Relaxed surfaces of In2HgCu2S5 (C2221)

Miller indices refer to the conventional cell with roughly a = 27.8 Å, b = 5.5 Å, c = 5.5 Å. A slab's termination, or an adsorbate's site, needn't be the most stable one. Unless it was free, the lattice is the bulk crystal's, which may come from another functional.

A (100) slab (8 Cu, 4 Hg, 8 In and 20 S atoms), relaxed in r2SCAN+rVV10 with the first 22 atoms held:
40
Lattice="5.5209 0 0 0 5.5354 0 0 0 42.4062" pbc="T T F"
S 4.141 1.504 14.188
S 1.38 4.031 14.188
Cu 2.76 2.768 15.54
In 0 0 15.554
S 1.499 1.397 16.907
S 4.022 4.138 16.907
Cu 2.76 0 18.225
In 0 2.768 18.297
S 4.063 1.303 19.614
S 1.458 4.232 19.614
Hg 0 0 21.207
Hg 2.76 2.768 21.199
S 1.302 1.465 22.792
S 4.219 4.071 22.792
In 2.76 0 24.109
Cu 0 2.768 24.181
S 4.259 1.371 25.499
S 1.262 4.165 25.499
Cu 0 0 26.866
In 2.76 2.768 26.852
S 1.38 1.264 28.218
S 4.141 4.272 28.218
Hg 2.76 0 8.282
S 4.426 1.582 8.601
S 1.095 3.954 8.601
Cu 0 0 9.962
In 2.76 2.768 10.069
S 1.218 1.362 11.428
S 4.303 4.173 11.428
In 2.76 0 12.798
Cu 0 2.768 12.816
Cu 2.76 0 29.59
In 0 2.768 29.608
S 3.979 1.405 30.979
S 1.542 4.13 30.979
In 0 0 32.337
Cu 2.76 2.768 32.445
S 1.666 1.186 33.806
S 3.855 4.349 33.806
Hg 0 2.768 34.124

A (100) slab (8 Cu, 4 Hg, 8 In and 20 S atoms), relaxed in r2SCAN+rVV10 with the first 22 atoms held:
40
Lattice="5.5209 0 0 0 5.5354 0 0 0 42.3908" pbc="T T F"
S 1.38 1.264 14.181
S 4.141 4.272 14.181
Cu 2.76 0 15.532
In 0 2.768 15.547
S 4.022 1.371 16.9
S 1.499 4.165 16.9
Cu 2.76 2.768 18.217
In 0 0 18.289
S 1.458 1.465 19.606
S 4.063 4.071 19.606
Hg 2.76 0 21.192
Hg 0 2.768 21.199
S 4.219 1.303 22.785
S 1.302 4.232 22.785
In 2.76 2.768 24.102
Cu 0 0 24.173
S 1.262 1.397 25.491
S 4.259 4.138 25.491
In 2.76 0 26.844
Cu 0 2.768 26.858
S 4.141 1.504 28.21
S 1.38 4.031 28.21
Hg 0 0 8.272
S 1.58 1.67 8.607
S 3.941 3.866 8.607
Cu 0 2.768 9.968
In 2.76 0 10.074
S 4.331 1.376 11.431
S 1.19 4.159 11.431
Cu 0 0 12.84
In 2.76 2.768 12.769
In 0 0 29.622
Cu 2.76 2.768 29.551
S 1.57 1.391 30.96
S 3.951 4.144 30.96
In 0 2.768 32.317
Cu 2.76 0 32.423
S 4.34 1.098 33.783
S 1.181 4.437 33.783
Hg 2.76 2.768 34.119
